Relaxed structures: Pm-3m TiIr3(100) on Imma Zn2SnO4(001) [spinel (100)]

5 cells of TiIr3(100) on 2 of Zn2SnO4(001), with [02-1] along [110]; the film is strained by +2.7% and −1.5% in the plane and −0.4% along its normal. The learned potential PET-MAD placed the film on the substrate, for up to three pairs of terminations. DFT then relaxed up to 6 Å on each side of the interface, with the rest of the substrate held and the rest of the film rigid, and the same atoms of each slab alone.

The interface (45 Ir, 96 O, 24 Sn, 15 Ti and 48 Zn atoms), relaxed in r2SCAN+rVV10:
228
Lattice="5.9844 6.236 0 -5.9844 6.236 0 0 0 50.4" pbc="T T F"
O -1.321 1.557 7.422
O 1.316 1.557 7.423
O -1.34 4.676 7.357
O 1.336 4.676 7.36
O -1.321 7.793 7.422
O 1.316 7.793 7.423
O -1.34 10.912 7.357
O 1.336 10.912 7.36
Sn -0.002 3.121 7.569
Sn -0.002 6.23 7.569
Sn -0.002 9.357 7.569
Sn -0.001 12.466 7.569
Zn -2.993 4.674 8.537
Zn 2.992 4.674 8.537
O -0.005 0.104 9.576
O -0.004 3.012 9.576
O -0.005 6.34 9.576
Zn -4.465 7.793 9.569
Zn -1.53 7.794 9.564
Zn 1.52 7.793 9.569
Zn 4.455 7.794 9.564
O -0.004 9.248 9.576
O -2.996 6.318 9.69
O 2.989 6.318 9.69
O -2.996 9.268 9.692
O 2.988 9.268 9.692
Zn 0 4.676 10.602
Zn -0.001 10.912 10.602
Sn -2.992 3.117 11.742
Sn -2.993 6.235 11.742
Sn 2.992 6.235 11.742
O -4.384 7.794 11.736
O -1.602 7.793 11.738
O 1.601 7.794 11.736
O 4.383 7.793 11.738
Sn -2.992 9.353 11.742
O -4.382 4.675 11.782
O -1.604 4.677 11.782
O 1.602 4.675 11.782
O 4.38 4.677 11.782
Zn 0 1.559 12.965
Zn 0 7.795 12.965
O -2.992 3.224 13.782
O 2.992 3.224 13.782
O -2.992 6.13 13.782
O 2.992 6.13 13.782
Zn -4.488 4.677 13.908
Zn -1.496 4.677 13.908
Zn 1.496 4.677 13.908
Zn 4.488 4.677 13.908
O 0 3.224 14.035
O 0 6.13 14.035
O 0 9.46 14.035
O 0 12.366 14.035
Zn -2.992 7.795 14.851
Zn 2.992 7.795 14.851
Sn 0 0 16.073
O -1.399 1.559 16.079
O 1.399 1.559 16.079
Sn 0 3.118 16.073
O -1.399 4.677 16.068
O 1.399 4.677 16.068
Sn 0 6.236 16.073
O -1.399 7.795 16.079
O 1.399 7.795 16.079
Sn 0 9.354 16.073
O -1.399 10.913 16.068
O 1.399 10.913 16.068
Zn -2.992 4.677 17.295
Zn 2.992 4.677 17.295
O 0 0.106 18.111
O 0 3.013 18.111
O 0 6.341 18.111
O 0 9.248 18.111
Zn -1.496 1.559 18.238
Zn 1.496 1.559 18.238
Zn -1.496 7.795 18.238
Zn 1.496 7.795 18.238
O -2.992 6.341 18.365
O 2.992 6.341 18.365
O -2.992 9.248 18.365
O 2.992 9.248 18.365
Zn 0 4.677 19.181
Zn 0 10.913 19.181
Sn -2.992 3.118 20.403
Sn 2.992 3.118 20.403
O -4.391 4.677 20.409
O -1.593 4.677 20.409
O 1.593 4.677 20.409
O 4.391 4.677 20.409
Sn -2.992 6.236 20.403
Sn 2.992 6.236 20.403
O -4.391 7.795 20.397
O -1.593 7.795 20.397
O 1.593 7.795 20.397
O 4.391 7.795 20.397
Zn 0 1.559 21.625
Zn 0 7.795 21.625
O -2.992 3.224 22.441
O 2.992 3.224 22.441
O -2.992 6.13 22.441
O 2.992 6.13 22.441
Zn -4.488 4.677 22.568
Zn -1.496 4.677 22.568
Zn 1.496 4.677 22.568
Zn 4.488 4.677 22.568
O 0 3.224 22.695
O 0 6.13 22.695
O 0 9.46 22.695
O 0 12.366 22.695
Zn -2.992 7.795 23.511
Zn 2.992 7.795 23.511
Sn 0 0 24.733
O -1.399 1.559 24.739
O 1.399 1.559 24.739
Sn 0 3.118 24.733
O -1.399 4.677 24.727
O 1.399 4.677 24.727
Sn 0 6.236 24.733
O -1.399 7.795 24.739
O 1.399 7.795 24.739
Sn 0 9.354 24.733
O -1.399 10.913 24.727
O 1.399 10.913 24.727
Zn -2.992 4.677 25.955
Zn 2.992 4.677 25.955
O -0.022 0.09 26.77
O -0.019 2.993 26.762
O 0.021 6.362 26.763
O 0.022 9.265 26.77
Zn 1.468 1.549 26.877
O -2.985 6.352 26.937
Zn -1.466 7.809 26.878
Zn 1.505 7.837 26.916
Zn 4.48 7.752 26.917
O -2.998 9.243 26.945
O 2.948 6.352 27.084
O 3.037 9.234 27.078
Zn 0.003 4.677 27.794
Zn 0.002 10.914 27.881
Sn 2.965 3.13 28.948
Sn -2.965 6.222 28.939
O -1.524 4.728 29.049
O -4.404 7.747 28.982
O -1.579 7.846 28.982
Sn -2.874 3.157 29.113
O -4.369 4.639 29.082
O 1.525 4.625 29.061
O 4.374 4.718 29.095
Sn 2.873 6.201 29.119
O 4.386 7.7 29.199
O 1.598 7.891 29.202
Zn -0.003 1.236 30.359
Zn 0.001 8.134 30.361
O 3.064 3.252 30.93
O -3.049 6.104 30.917
O -2.727 3.315 31.134
O 2.735 6.037 31.142
Zn -4.247 4.675 31.421
Zn 4.289 4.676 31.377
Zn 1.322 4.223 31.539
Zn -1.311 5.147 31.54
O 0.906 2.111 31.772
O -0.9 7.257 31.78
O 5.616 5.975 31.942
Zn -2.996 7.791 31.892
Zn 2.99 7.798 31.925
O 0.346 9.648 31.919
Ti -0.002 10.925 33.468
Ti 1.077 2.212 33.636
Ir 0 4.682 33.635
Ti -1.082 7.155 33.641
Ti -2.367 3.478 33.693
Ir -3.537 5.915 33.716
Ti 2.366 5.888 33.691
Ir 4.759 7.168 33.657
Ir 1.223 8.44 33.653
Ir -2.452 9.685 33.705
Ir -0.613 2.796 35.505
Ir 1.787 4.063 35.541
Ir -1.786 5.303 35.542
Ir 4.199 5.323 35.509
Ir -5.37 6.533 35.5
Ir 0.612 6.57 35.503
Ir 2.99 7.802 35.49
Ir -0.619 9.072 35.498
Ir 1.783 10.278 35.512
Ir -2.993 7.803 35.553
Ir 0 4.684 37.446
Ir 4.794 7.174 37.449
Ir 1.187 8.428 37.45
Ti 1.2 2.181 37.452
Ti -2.4 3.429 37.46
Ir -3.598 5.918 37.452
Ti 2.399 5.938 37.46
Ti -1.202 7.188 37.451
Ir -2.388 9.686 37.453
Ti -0.001 10.919 37.459
Ir -0.599 2.813 39.333
Ir 1.794 4.059 39.343
Ir -1.796 5.307 39.343
Ir 4.188 5.308 39.333
Ir -5.387 6.554 39.343
Ir 0.598 6.555 39.333
Ir -2.993 7.802 39.333
Ir 2.991 7.801 39.343
Ir -0.599 9.048 39.343
Ir 1.795 10.297 39.333
Ti 1.196 2.192 41.259
Ti -2.394 3.439 41.259
Ir -0.002 4.684 41.277
Ir -3.592 5.931 41.277
Ti 2.393 5.934 41.259
Ti -1.197 7.181 41.259
Ir 4.786 7.178 41.277
Ir 1.195 8.425 41.277
Ir -2.395 9.672 41.277
Ti 0 10.922 41.259
Ir -0.593 2.81 43.057
Ir 1.796 4.065 43.08
Ir -1.795 5.312 43.08
Ir 4.194 5.304 43.057
Ir -5.386 6.559 43.08
Ir 0.603 6.552 43.057
Ir -2.987 7.799 43.057
Ir 2.993 7.807 43.08
Ir -0.598 9.054 43.08
Ir 1.8 10.293 43.057

The strained slab of Pm-3m TiIr3(100) alone (45 Ir and 15 Ti atoms), relaxed in r2SCAN+rVV10:
60
Lattice="5.9844 6.236 0 -5.9844 6.236 0 0 0 23.04" pbc="T T F"
Ir 0 4.685 6.838
Ir -3.59 5.932 6.838
Ir 4.788 7.179 6.838
Ir 1.198 8.427 6.838
Ir -2.394 9.674 6.838
Ti 1.195 2.194 6.929
Ti -2.396 3.441 6.929
Ti 2.391 5.936 6.929
Ti -1.2 7.183 6.929
Ti -0.003 10.924 6.929
Ir -0.599 2.816 8.684
Ir 1.795 4.063 8.683
Ir -1.796 5.31 8.683
Ir 4.188 5.31 8.684
Ir -5.387 6.557 8.683
Ir 0.598 6.557 8.683
Ir -2.993 7.804 8.684
Ir 2.992 7.804 8.683
Ir -0.599 9.052 8.683
Ir 1.794 10.299 8.684
Ir 0 4.686 10.619
Ir -3.591 5.934 10.619
Ir 4.787 7.181 10.619
Ir 1.196 8.428 10.619
Ir -2.394 9.675 10.619
Ti 1.196 2.193 10.652
Ti -2.394 3.44 10.652
Ti 2.393 5.934 10.652
Ti -1.198 7.181 10.652
Ti -0.001 10.923 10.652
Ir -0.599 2.816 12.507
Ir 1.795 4.062 12.517
Ir -1.796 5.309 12.517
Ir 4.189 5.31 12.507
Ir -5.387 6.556 12.517
Ir 0.598 6.558 12.507
Ir -2.993 7.805 12.507
Ir 2.992 7.804 12.517
Ir -0.599 9.051 12.517
Ir 1.795 10.299 12.507
Ti 1.197 2.195 14.433
Ti -2.394 3.442 14.433
Ti 2.394 5.936 14.433
Ti -1.197 7.183 14.433
Ti 0 10.925 14.433
Ir -0.001 4.686 14.451
Ir -3.592 5.933 14.451
Ir 4.786 7.181 14.451
Ir 1.196 8.428 14.451
Ir -2.395 9.675 14.451
Ir -0.593 2.812 16.231
Ir 4.194 5.307 16.231
Ir 0.604 6.554 16.231
Ir -2.987 7.801 16.231
Ir 1.801 10.296 16.231
Ir 1.796 4.068 16.253
Ir -1.795 5.315 16.253
Ir -5.385 6.562 16.253
Ir 2.993 7.809 16.253
Ir -0.598 9.056 16.253

The interface (45 Ir, 96 O, 24 Sn, 15 Ti and 48 Zn atoms), relaxed in r2SCAN+rVV10:
228
Lattice="5.9844 6.236 0 -5.9844 6.236 0 0 0 50.4" pbc="T T F"
Zn -3.006 4.676 7.283
Zn 2.978 4.676 7.283
O -0.004 0.123 7.532
O -0.002 2.992 7.533
O -0.004 6.359 7.532
O -0.002 9.228 7.533
Zn -1.316 1.558 7.668
Zn 1.309 1.557 7.674
O -2.995 6.438 7.722
O 2.989 6.438 7.722
Zn -1.316 7.794 7.668
Zn 1.309 7.793 7.674
O -2.995 9.149 7.72
O 2.989 9.149 7.72
Zn -0.003 4.676 8.398
Zn -0.003 10.912 8.398
O -4.354 4.675 9.758
O -1.631 4.677 9.761
O 1.63 4.675 9.758
O 4.353 4.677 9.761
Sn -2.993 6.254 9.832
Sn 2.992 6.254 9.832
O -4.377 7.794 9.834
O -1.608 7.794 9.835
O 1.607 7.794 9.834
O 4.376 7.794 9.835
Sn -2.992 9.334 9.831
Sn 2.992 9.334 9.831
Zn 0.001 1.558 11.032
Zn 0.001 7.794 11.032
O -2.993 3.232 11.864
O 2.992 3.232 11.864
O -2.993 6.123 11.864
O 2.992 6.123 11.864
Zn -4.488 4.677 11.958
Zn -1.496 4.677 11.958
Zn 1.496 4.677 11.958
Zn 4.488 4.677 11.958
O 0 3.224 12.085
O 0 6.13 12.085
O 0 9.46 12.085
O 0 12.366 12.085
Zn -2.992 7.795 12.901
Zn 2.992 7.795 12.901
Sn 0 0 14.123
O -1.399 1.559 14.129
O 1.399 1.559 14.129
Sn 0 3.118 14.123
O -1.399 4.677 14.118
O 1.399 4.677 14.118
Sn 0 6.236 14.123
O -1.399 7.795 14.129
O 1.399 7.795 14.129
Sn 0 9.354 14.123
O -1.399 10.913 14.118
O 1.399 10.913 14.118
Zn -2.992 4.677 15.345
Zn 2.992 4.677 15.345
O 0 0.106 16.161
O 0 3.013 16.161
O 0 6.341 16.161
O 0 9.248 16.161
Zn -1.496 1.559 16.288
Zn 1.496 1.559 16.288
Zn -1.496 7.795 16.288
Zn 1.496 7.795 16.288
O -2.992 6.341 16.415
O 2.992 6.341 16.415
O -2.992 9.248 16.415
O 2.992 9.248 16.415
Zn 0 4.677 17.231
Zn 0 10.913 17.231
O -4.391 7.795 18.447
O -1.593 7.795 18.447
O 1.593 7.795 18.447
O 4.391 7.795 18.447
Sn -2.992 3.118 18.453
Sn 2.992 3.118 18.453
O -4.391 4.677 18.459
O -1.593 4.677 18.459
O 1.593 4.677 18.459
O 4.391 4.677 18.459
Sn -2.992 6.236 18.453
Sn 2.992 6.236 18.453
Zn 0 1.559 19.675
Zn 0 7.795 19.675
O -2.992 3.224 20.491
O 2.992 3.224 20.491
O -2.992 6.13 20.491
O 2.992 6.13 20.491
Zn -4.488 4.677 20.618
Zn -1.496 4.677 20.618
Zn 1.496 4.677 20.618
Zn 4.488 4.677 20.618
O 0 3.224 20.745
O 0 6.13 20.745
O 0 9.46 20.745
O 0 12.366 20.745
Zn -2.992 7.795 21.561
Zn 2.992 7.795 21.561
Sn 0 0 22.783
O -1.399 1.559 22.789
O 1.399 1.559 22.789
Sn 0 3.118 22.783
O -1.399 4.677 22.777
O 1.399 4.677 22.777
Sn 0 6.236 22.783
O -1.399 7.795 22.789
O 1.399 7.795 22.789
Sn 0 9.354 22.783
O -1.399 10.913 22.777
O 1.399 10.913 22.777
Zn -2.992 4.677 24.005
Zn 2.992 4.677 24.005
O 0 0.106 24.821
O 0 3.013 24.821
O 0 6.341 24.821
O 0 9.248 24.821
Zn -1.496 1.559 24.948
Zn 1.496 1.559 24.948
Zn -1.496 7.795 24.948
Zn 1.496 7.795 24.948
O -2.992 6.341 25.075
O 2.992 6.341 25.075
O -2.992 9.248 25.075
O 2.992 9.248 25.075
Zn 0 4.677 25.891
Zn 0 10.913 25.891
Sn 2.994 3.136 27.1
O -1.577 4.638 27.107
O -4.389 4.66 27.085
O 1.601 4.706 27.1
O 4.391 4.703 27.137
Sn -2.971 6.209 27.084
Sn 2.979 6.268 27.12
O -4.373 7.788 27.114
O -1.601 7.804 27.128
O 1.558 7.797 27.147
O 4.405 7.798 27.09
Sn 2.969 9.335 27.114
Zn 0.002 1.567 28.313
Zn -0.096 7.794 28.515
O 2.914 3.326 29.125
O -3.009 5.999 29.075
O -2.918 3.178 29.152
Zn -1.415 4.558 29.239
Zn 1.536 4.766 29.247
O 3.049 6.226 29.174
Zn -4.426 4.656 29.27
Zn 4.507 4.776 29.261
O 0.136 3.165 29.46
O 0.079 5.971 29.508
O -5.92 6.184 29.48
O 0.124 9.653 29.485
Zn -3.247 7.779 29.97
O -1.359 7.836 30.226
Zn 3.165 7.855 30.366
O -1.386 4.5 31.428
O 4.352 4.76 31.432
Sn -0.525 9.294 31.413
Sn 0.297 3.256 31.504
Sn -5.933 6.247 31.475
Sn -0.605 6.401 31.461
O -3.913 6.917 31.55
O -1.134 1.684 31.56
O 1.243 5.584 32.137
O 2.244 8.092 32.086
O 1.145 10.491 32.069
Ti -3.389 6.804 33.42
Ir 2.595 6.686 33.543
Ti 1.562 9.196 33.465
Ir -2.019 4.307 33.588
Ti 3.882 4.279 33.584
Ir -0.922 7.947 33.591
Ti -0.945 1.705 33.725
Ir 1.492 2.938 33.726
Ir 0.305 11.699 33.819
Ti 0.365 5.431 33.897
Ir 3.268 8.584 35.441
Ir 0.916 1.076 35.535
Ir -0.325 3.564 35.542
Ir -3.834 4.811 35.5
Ir 2.133 4.817 35.528
Ir -1.539 6.104 35.525
Ir 4.435 6.085 35.473
Ir 0.903 7.352 35.533
Ir -2.691 8.568 35.498
Ir -0.32 9.797 35.508
Ir -0.895 7.939 37.448
Ir 0.298 11.686 37.438
Ti -0.901 1.698 37.471
Ir 1.489 2.967 37.457
Ir -2.097 4.193 37.457
Ti 3.906 4.183 37.47
Ti 0.283 5.471 37.455
Ti -3.288 6.703 37.472
Ir 2.69 6.721 37.452
Ti 1.495 9.213 37.467
Ir 0.896 1.089 39.336
Ir -0.301 3.583 39.346
Ir -3.891 4.83 39.346
Ir 2.093 4.831 39.336
Ir -1.497 6.078 39.336
Ir 4.487 6.077 39.346
Ir 0.896 7.324 39.346
Ir -2.695 8.571 39.346
Ir 3.29 8.572 39.336
Ir -0.301 9.82 39.336
Ti -0.899 1.715 41.262
Ir 1.494 2.959 41.28
Ir -2.097 4.207 41.28
Ti 3.889 4.21 41.262
Ti 0.298 5.457 41.262
Ti -3.292 6.704 41.262
Ir 2.691 6.701 41.28
Ir -0.9 7.948 41.28
Ti 1.495 9.198 41.262
Ir 0.297 11.69 41.28
Ir 0.902 1.086 43.06
Ir -0.299 3.588 43.083
Ir -3.89 4.835 43.083
Ir 2.099 4.827 43.06
Ir -1.492 6.075 43.06
Ir 4.488 6.082 43.083
Ir 0.897 7.33 43.083
Ir -2.693 8.577 43.083
Ir 3.296 8.569 43.06
Ir -0.295 9.816 43.06

The interface (45 Ir, 96 O, 24 Sn, 15 Ti and 48 Zn atoms), relaxed in r2SCAN+rVV10:
228
Lattice="5.9844 6.236 0 -5.9844 6.236 0 0 0 50.4" pbc="T T F"
O -1.321 1.557 7.324
O 1.316 1.557 7.325
O -1.34 4.676 7.259
O 1.336 4.676 7.263
O -1.321 7.793 7.324
O 1.316 7.793 7.325
O -1.34 10.912 7.259
O 1.336 10.912 7.263
Sn -0.002 3.121 7.472
Sn -0.002 6.23 7.471
Sn -0.002 9.357 7.472
Sn -0.001 12.466 7.471
Zn -2.993 4.674 8.44
Zn 2.992 4.674 8.44
O -0.005 0.104 9.478
O -0.004 3.012 9.479
O -0.005 6.34 9.478
Zn -4.465 7.793 9.471
Zn -1.53 7.794 9.466
Zn 1.52 7.793 9.471
Zn 4.455 7.794 9.466
O -0.004 9.248 9.479
O -2.996 6.318 9.593
O 2.989 6.318 9.593
O -2.996 9.268 9.594
O 2.988 9.268 9.594
Zn 0 4.676 10.504
Zn -0.001 10.912 10.504
Sn -2.992 3.117 11.644
Sn -2.993 6.235 11.644
Sn 2.992 6.235 11.644
O -4.384 7.794 11.638
O -1.602 7.793 11.64
O 1.601 7.794 11.638
O 4.383 7.793 11.64
Sn -2.992 9.353 11.644
O -4.382 4.675 11.684
O -1.604 4.677 11.684
O 1.602 4.675 11.684
O 4.38 4.677 11.684
Zn 0 1.559 12.868
Zn 0 7.795 12.868
O -2.992 3.224 13.684
O 2.992 3.224 13.684
O -2.992 6.13 13.684
O 2.992 6.13 13.684
Zn -4.488 4.677 13.811
Zn -1.496 4.677 13.811
Zn 1.496 4.677 13.811
Zn 4.488 4.677 13.811
O 0 3.224 13.938
O 0 6.13 13.938
O 0 9.46 13.938
O 0 12.366 13.938
Zn -2.992 7.795 14.754
Zn 2.992 7.795 14.754
Sn 0 0 15.976
O -1.399 1.559 15.981
O 1.399 1.559 15.981
Sn 0 3.118 15.976
O -1.399 4.677 15.97
O 1.399 4.677 15.97
Sn 0 6.236 15.976
O -1.399 7.795 15.981
O 1.399 7.795 15.981
Sn 0 9.354 15.976
O -1.399 10.913 15.97
O 1.399 10.913 15.97
Zn -2.992 4.677 17.198
Zn 2.992 4.677 17.198
O 0 0.106 18.014
O 0 3.013 18.014
O 0 6.341 18.014
O 0 9.248 18.014
Zn -1.496 1.559 18.141
Zn 1.496 1.559 18.141
Zn -1.496 7.795 18.141
Zn 1.496 7.795 18.141
O -2.992 6.341 18.267
O 2.992 6.341 18.267
O -2.992 9.248 18.267
O 2.992 9.248 18.267
Zn 0 4.677 19.084
Zn 0 10.913 19.084
Sn -2.992 3.118 20.305
Sn 2.992 3.118 20.305
O -4.391 4.677 20.311
O -1.593 4.677 20.311
O 1.593 4.677 20.311
O 4.391 4.677 20.311
Sn -2.992 6.236 20.305
Sn 2.992 6.236 20.305
O -4.391 7.795 20.3
O -1.593 7.795 20.3
O 1.593 7.795 20.3
O 4.391 7.795 20.3
Zn 0 1.559 21.527
Zn 0 7.795 21.527
O -2.992 3.224 22.343
O 2.992 3.224 22.343
O -2.992 6.13 22.343
O 2.992 6.13 22.343
Zn -4.488 4.677 22.47
Zn -1.496 4.677 22.47
Zn 1.496 4.677 22.47
Zn 4.488 4.677 22.47
O 0 3.224 22.597
O 0 6.13 22.597
O 0 9.46 22.597
O 0 12.366 22.597
Zn -2.992 7.795 23.413
Zn 2.992 7.795 23.413
Sn 0 0 24.635
O -1.399 1.559 24.641
O 1.399 1.559 24.641
Sn 0 3.118 24.635
O -1.399 4.677 24.629
O 1.399 4.677 24.629
Sn 0 6.236 24.635
O -1.399 7.795 24.641
O 1.399 7.795 24.641
Sn 0 9.354 24.635
O -1.399 10.913 24.629
O 1.399 10.913 24.629
Zn -2.992 4.677 25.857
Zn 2.992 4.677 25.857
O 0.002 0.107 26.67
O 0 3.008 26.67
O 0 6.345 26.67
O 0.002 9.243 26.67
Zn -1.479 1.556 26.81
Zn 1.482 1.559 26.809
Zn -1.481 7.798 26.808
Zn 1.483 7.789 26.807
O -2.989 6.354 26.904
O 2.994 6.355 26.91
O -2.992 9.232 26.909
O 2.991 9.233 26.902
Zn 0.011 4.676 27.741
Zn -0.008 10.911 27.742
Sn -2.996 3.135 28.916
Sn 2.984 3.14 28.929
Sn -2.988 6.214 28.918
Sn 3 6.209 28.93
O -4.41 4.676 28.953
O -1.572 4.672 28.953
O 1.58 4.678 28.954
O 4.408 4.671 28.958
O -4.392 7.79 29.017
O -1.593 7.792 29.021
O 1.594 7.794 29.021
O 4.394 7.795 29.016
Zn 0 1.549 30.365
Zn -0.001 7.786 30.36
O -2.954 3.313 30.925
O 3.028 3.288 30.936
O -3.024 6.037 30.926
O 2.962 6.064 30.936
Zn -1.407 4.601 31.193
Zn 1.42 10.974 31.205
Zn 1.466 4.729 31.322
Zn -1.451 10.851 31.299
O 0.092 3.209 31.488
O -0.084 6.107 31.464
O 0.095 9.459 31.468
O -0.08 12.357 31.487
Zn -2.933 7.773 31.697
Zn 2.919 7.819 31.7
Ir 0.557 3.379 33.609
Ir 5.444 5.908 33.615
Ir -0.582 5.99 33.567
Ir 0.607 9.537 33.567
Ir -2.977 4.641 33.682
Ir 3.003 4.64 33.7
Ir -1.783 2.123 33.78
Ir 1.805 7.108 33.783
Ir -4.178 7.159 33.777
Ir -1.778 8.41 33.783
Ir 0.014 1.524 35.526
Ti 2.394 2.803 35.499
Ti -1.188 4.045 35.497
Ti -4.772 5.236 35.495
Ir 1.142 5.197 35.487
Ir -2.347 6.481 35.486
Ti 3.615 6.476 35.5
Ti 0.015 7.759 35.546
Ir 2.372 9.036 35.487
Ir -1.116 10.32 35.488
Ir -1.79 2.15 37.448
Ir -2.98 4.641 37.438
Ir 3.005 4.64 37.415
Ir -0.582 5.88 37.442
Ir -4.168 7.131 37.449
Ir 1.804 7.142 37.43
Ir -1.779 8.375 37.43
Ir 0.608 9.637 37.442
Ir 0.605 3.386 37.456
Ir 5.406 5.895 37.456
Ir 0.014 1.522 39.343
Ti 2.405 2.771 39.281
Ti -1.186 4.019 39.281
Ti -4.777 5.266 39.281
Ir 1.21 5.264 39.343
Ir -2.38 6.511 39.343
Ti 3.601 6.513 39.281
Ti 0.011 7.76 39.281
Ir 2.407 9.005 39.343
Ir -1.183 10.252 39.343
Ir -1.779 2.143 41.267
Ir 0.614 3.393 41.254
Ir -2.977 4.641 41.254
Ir 3.009 4.637 41.267
Ir -0.582 5.884 41.267
Ir 5.402 5.888 41.254
Ir -4.173 7.131 41.267
Ir 1.811 7.135 41.254
Ir -1.78 8.382 41.254
Ir 0.615 9.626 41.267
Ti 2.407 2.772 43.041
Ti -1.184 4.019 43.041
Ti -4.774 5.266 43.041
Ti 3.604 6.513 43.041
Ti 0.013 7.76 43.041
Ir 0.019 1.519 43.147
Ir 1.216 5.26 43.147
Ir -2.375 6.507 43.147
Ir 2.413 9.002 43.147
Ir -1.178 10.249 43.147

The strained slab of Pm-3m TiIr3(100) alone (45 Ir and 15 Ti atoms), relaxed in r2SCAN+rVV10:
60
Lattice="5.9844 6.236 0 -5.9844 6.236 0 0 0 23.04" pbc="T T F"
Ir -1.779 2.128 6.797
Ir 0.611 3.38 6.81
Ir -2.979 4.627 6.81
Ir 3.008 4.623 6.797
Ir -0.582 5.87 6.797
Ir 5.399 5.874 6.81
Ir -4.173 7.117 6.797
Ir 1.808 7.121 6.81
Ir -1.782 8.368 6.81
Ir 0.615 9.611 6.797
Ir 0.016 1.507 8.609
Ti 2.408 2.755 8.595
Ti -1.183 4.002 8.595
Ti -4.774 5.249 8.595
Ir 1.212 5.249 8.609
Ir -2.378 6.496 8.609
Ti 3.604 6.496 8.595
Ti 0.014 7.743 8.595
Ir 2.409 8.99 8.609
Ir -1.181 10.237 8.609
Ir -1.781 2.131 10.539
Ir 0.612 3.378 10.546
Ir -2.978 4.625 10.546
Ir 3.007 4.625 10.539
Ir -0.584 5.872 10.539
Ir 5.4 5.872 10.546
Ir -4.174 7.119 10.539
Ir 1.809 7.12 10.546
Ir -1.781 8.367 10.546
Ir 0.613 9.614 10.539
Ir 0.015 1.506 12.449
Ti 2.406 2.756 12.386
Ti -1.185 4.003 12.386
Ir 1.212 5.248 12.449
Ti -4.775 5.25 12.386
Ir -2.379 6.495 12.449
Ti 3.603 6.497 12.386
Ti 0.012 7.745 12.386
Ir 2.409 8.99 12.449
Ir -1.182 10.237 12.449
Ir -1.778 2.127 14.373
Ir 0.615 3.378 14.36
Ir -2.975 4.625 14.36
Ir 3.01 4.622 14.373
Ir -0.581 5.869 14.373
Ir 5.403 5.872 14.36
Ir -4.171 7.116 14.373
Ir 1.812 7.119 14.36
Ir -1.778 8.367 14.36
Ir 0.616 9.61 14.373
Ti 2.408 2.756 16.146
Ti -1.182 4.003 16.146
Ti -4.773 5.25 16.146
Ti 3.605 6.497 16.146
Ti 0.015 7.745 16.146
Ir 0.02 1.503 16.253
Ir 1.217 5.245 16.253
Ir -2.373 6.492 16.253
Ir 2.414 8.986 16.253
Ir -1.177 10.233 16.253
